Relaxed surfaces of Zn3B2O6 (Pnnm)

Miller indices refer to the conventional cell with roughly a = 4.5 Å, b = 5.5 Å, c = 8.4 Å. A slab's termination, or an adsorbate's site, needn't be the most stable one. Unless it was free, the lattice is the bulk crystal's, which may come from another functional.

A (011) slab (12 B, 36 O and 18 Zn atoms), relaxed in r2SCAN+rVV10:
66
Lattice="4.5234 0 0 0 10.0104 0 0 0 26.2427" pbc="T T F"
O 3.501 1.991 7.043
O 3.284 6.996 7.043
O 1.633 3.531 7.073
O 0.629 8.536 7.073
B 2.211 2.302 7.341
B 0.051 7.307 7.341
Zn 4.45 0.319 7.399
Zn 2.335 5.324 7.399
O 1.416 1.434 8.121
O 0.845 6.44 8.121
Zn 0.095 3.131 8.383
Zn 2.167 8.136 8.383
O 3.292 4.603 8.966
O 3.494 9.609 8.966
B 2.534 3.726 9.764
B 4.251 8.731 9.764
Zn 2.208 0.838 9.998
O 1.205 3.941 10.01
Zn 0.054 5.843 9.998
O 1.057 8.947 10.01
O 3.208 2.577 10.12
O 3.577 7.582 10.12
O 0.891 1.287 11.536
O 1.371 6.292 11.536
Zn 0.014 3.116 11.686
O 3.401 4.967 11.678
Zn 2.248 8.121 11.686
O 3.384 9.972 11.678
B 0.188 0.15 11.954
B 2.074 5.155 11.954
O 1.363 4.327 12.817
O 0.898 9.332 12.817
Zn 2.262 0.918 13.121
Zn 0 5.923 13.121
O 3.625 2.514 13.425
O 3.16 7.519 13.425
B 4.336 1.686 14.289
B 2.45 6.691 14.289
O 1.139 1.873 14.565
Zn 2.276 3.725 14.557
O 1.123 6.879 14.565
Zn 4.509 8.73 14.557
O 3.633 0.549 14.707
O 3.152 5.554 14.707
O 0.946 4.263 16.123
O 1.316 9.269 16.123
Zn 2.316 0.997 16.245
O 3.467 2.899 16.232
Zn 4.47 6.003 16.245
O 3.318 7.904 16.232
B 0.272 3.115 16.479
B 1.99 8.12 16.479
O 1.03 2.237 17.277
O 1.232 7.242 17.277
Zn 2.357 3.71 17.86
Zn 4.428 8.715 17.86
O 3.107 0.401 18.121
O 3.678 5.406 18.121
Zn 0.073 1.517 18.843
Zn 2.188 6.522 18.843
B 4.472 4.539 18.902
B 2.313 9.544 18.902
O 3.895 3.31 19.17
O 1.24 4.849 19.199
O 2.89 8.315 19.17
O 1.022 9.855 19.199

A (112) slab (16 B, 48 O and 24 Zn atoms), relaxed in r2SCAN+rVV10:
88
Lattice="7.0786 0 0 -1.2974 10.9081 0 0 0 26.1027" pbc="T T F"
O 5.873 3.534 8.005
B 6.434 4.739 8.326
O 0.73 4.946 8.427
O 4.255 10.896 8.371
O 0.571 0.888 8.51
O 2.444 3.079 8.519
B 5.562 10.709 8.647
O 5.49 5.685 8.689
Zn 4.106 4.07 8.802
O 1.315 10.04 8.816
Zn 2.415 1.145 8.86
Zn 3.115 9.655 9.067
Zn 1.845 6.548 9.188
O -1.049 9.511 9.235
Zn 6.349 2.123 9.274
B 1.593 3.97 9.284
Zn 5.589 7.385 9.495
O 3.49 7.736 9.612
O 0.515 7.807 9.564
B 0.435 9.295 9.639
O 2.555 4.945 9.938
O 0.678 3.349 10.241
O 4.86 3.026 10.523
O 3.127 1.348 10.724
B 3.279 8.14 10.956
B 3.744 2.523 11.147
O 0.519 9.603 11.101
O 6.642 0.909 11.218
O 3.524 9.478 11.189
Zn 6.345 4.265 11.464
O 5.611 7.622 11.55
Zn 5.554 9.848 11.467
Zn 1.332 2.054 11.648
Zn 0.651 7.717 11.778
Zn 2.728 5.137 11.941
O 2.696 7.307 11.869
Zn 2.031 10.614 12.037
B 5.985 1.546 12.248
O 3.096 3.174 12.194
O 4.883 5.441 12.27
O 0.652 5.522 12.294
B 5.079 6.799 12.511
O 6.635 2.703 12.697
O 4.881 1.035 12.883
O 1.901 0.805 13.22
O -1.15 10.045 13.406
B 0.407 5.949 13.592
O 4.833 7.226 13.809
O 0.603 7.307 13.833
B 0.798 0.294 13.855
O 2.39 9.573 13.909
Zn 3.455 2.134 14.066
O 2.789 5.441 14.234
Zn 2.757 7.611 14.162
Zn 4.834 5.031 14.325
Zn 4.154 10.694 14.455
Zn -0.068 2.9 14.636
O -0.125 5.126 14.553
Zn -0.859 8.483 14.639
O 0.14 0.931 14.885
O 1.962 3.27 14.913
O 4.967 3.145 15.001
B 1.741 10.225 14.956
B 2.207 4.607 15.147
O 3.655 0.492 15.379
O 0.626 9.722 15.58
O 4.807 9.398 15.862
O 2.93 7.803 16.164
B 5.05 3.453 16.463
O 4.97 4.941 16.538
O 1.996 5.012 16.49
Zn -0.104 5.363 16.608
B 3.892 8.778 16.819
Zn -0.863 10.625 16.828
O 6.534 3.237 16.867
Zn 3.641 6.199 16.915
Zn 2.37 3.093 17.036
Zn 4.368 0.694 17.243
O 4.171 2.708 17.287
Zn 1.38 8.677 17.3
O -0.005 7.063 17.413
B -0.077 2.038 17.455
O 6.212 0.952 17.593
O 3.042 9.669 17.583
O 1.231 1.852 17.732
O 4.756 7.802 17.676
B -0.948 8.009 17.777
O -0.387 9.214 18.098

A (001) slab (8 B, 24 O and 12 Zn atoms), relaxed in r2SCAN+rVV10:
44
Lattice="4.5234 0 0 0 5.4448 0 0 0 29.7155" pbc="T T F"
Zn 2.262 0 7.278
O 0.991 1.442 7.348
O 3.532 4.003 7.348
B 0.271 1.309 8.526
Zn 2.262 2.722 8.453
B 4.252 4.136 8.526
O 3.449 1.052 8.571
O 1.074 4.393 8.571
O 0.952 1.594 9.714
O 3.571 3.85 9.714
Zn 2.262 0 10.203
Zn 0 2.722 11.125
O 3.176 1.126 11.598
O 1.348 4.319 11.598
Zn 0 0 12.78
B 2.46 1.404 12.764
O 1.137 1.756 12.752
O 3.387 3.688 12.752
B 2.063 4.04 12.764
O 3.159 1.127 13.938
O 1.365 4.317 13.938
Zn 0 2.722 14.336
Zn 2.262 0 15.38
O 0.897 1.595 15.777
O 3.627 3.85 15.777
Zn 2.262 2.722 16.935
O 3.398 0.966 16.963
B 0.199 1.318 16.951
B 4.325 4.127 16.951
O 1.125 4.479 16.963
O 0.914 1.597 18.117
O 3.609 3.848 18.117
Zn 2.262 0 18.591
Zn 0 2.722 19.512
O 3.214 1.128 20.001
O 1.31 4.317 20.001
O 1.188 1.671 21.144
O 3.336 3.774 21.144
B 2.533 1.414 21.19
B 1.991 4.031 21.19
Zn 0 0 21.263
O 3.253 1.281 22.367
Zn 0 2.722 22.437
O 1.271 4.164 22.367

A (011) slab (20 B, 60 O and 30 Zn atoms), relaxed in r2SCAN+rVV10 with the first 42 atoms held:
110
Lattice="4.5234 0 0 0 10.0104 0 0 0 35.3805" pbc="T T F"
O 3.628 2.513 13.43
O 3.157 7.518 13.43
B 4.332 1.679 14.296
B 2.453 6.684 14.296
Zn 2.262 3.731 14.542
Zn 0 8.736 14.542
O 1.132 1.872 14.594
O 1.13 6.877 14.594
O 3.628 0.548 14.704
O 3.157 5.554 14.704
O 0.896 4.248 16.108
O 1.366 9.254 16.108
O 3.392 2.925 16.218
O 3.393 7.93 16.218
Zn 2.262 1.066 16.269
Zn 0 6.071 16.269
B 0.192 3.118 16.515
B 2.07 8.123 16.515
O 0.896 2.284 17.381
O 1.366 7.289 17.381
Zn 2.262 3.879 17.69
Zn 0 8.884 17.69
O 3.157 0.469 17.999
O 3.628 5.474 17.999
B 4.332 4.641 18.865
B 2.453 9.646 18.865
Zn 0 1.687 19.111
Zn 2.262 6.692 19.111
O 1.132 4.833 19.163
O 1.13 9.839 19.163
O 3.628 3.51 19.273
O 3.157 8.515 19.273
O 1.366 2.205 20.677
O 0.896 7.21 20.677
O 3.393 0.881 20.787
Zn 2.262 4.028 20.838
O 3.392 5.886 20.787
Zn 0 9.033 20.838
B 2.07 1.074 21.084
B 0.192 6.079 21.084
O 1.366 0.24 21.95
O 0.896 5.245 21.95
O 3.501 1.993 7.05
O 3.284 6.998 7.05
O 1.633 3.532 7.077
O 0.629 8.537 7.077
B 2.211 2.303 7.348
B 0.051 7.309 7.348
Zn 4.452 0.32 7.406
Zn 2.334 5.326 7.406
O 1.416 1.437 8.129
O 0.846 6.442 8.129
Zn 0.095 3.134 8.386
Zn 2.167 8.139 8.386
O 3.292 4.605 8.971
O 3.493 9.61 8.971
B 2.534 3.729 9.77
B 4.251 8.734 9.77
Zn 2.208 0.84 10.003
O 1.205 3.944 10.015
Zn 0.054 5.845 10.003
O 1.057 8.949 10.015
O 3.208 2.579 10.125
O 3.578 7.584 10.125
O 0.896 1.29 11.546
O 1.365 6.296 11.546
Zn 0.01 3.115 11.69
O 3.396 4.969 11.68
Zn 2.252 8.12 11.69
O 3.389 9.974 11.68
B 0.192 0.152 11.956
B 2.07 5.157 11.956
O 1.357 4.326 12.816
O 0.904 9.331 12.816
Zn 2.265 0.913 13.135
Zn 4.52 5.918 13.135
Zn 0.004 1.84 22.246
Zn 2.258 6.845 22.246
O 3.166 3.432 22.565
O 3.619 8.438 22.565
B 2.454 2.601 23.425
B 4.332 7.606 23.425
O 1.128 2.79 23.701
Zn 4.514 4.643 23.691
O 1.134 7.795 23.701
Zn 2.271 9.648 23.691
O 3.158 1.463 23.834
O 3.627 6.468 23.834
O 0.946 0.174 25.255
O 1.316 5.179 25.255
Zn 4.47 1.913 25.377
O 3.318 3.814 25.365
Zn 2.316 6.918 25.377
O 3.467 8.819 25.365
B 1.989 4.03 25.61
B 0.273 9.035 25.61
O 1.231 3.154 26.41
O 1.03 8.159 26.41
Zn 4.428 4.624 26.994
Zn 2.357 9.63 26.994
O 3.678 1.316 27.251
O 3.107 6.322 27.251
B 4.473 0.45 28.032
Zn 2.19 2.433 27.975
B 2.313 5.455 28.032
Zn 0.072 7.438 27.975
O 1.239 0.76 28.331
O 2.891 4.226 28.303
O 1.022 5.766 28.331
O 3.894 9.232 28.303
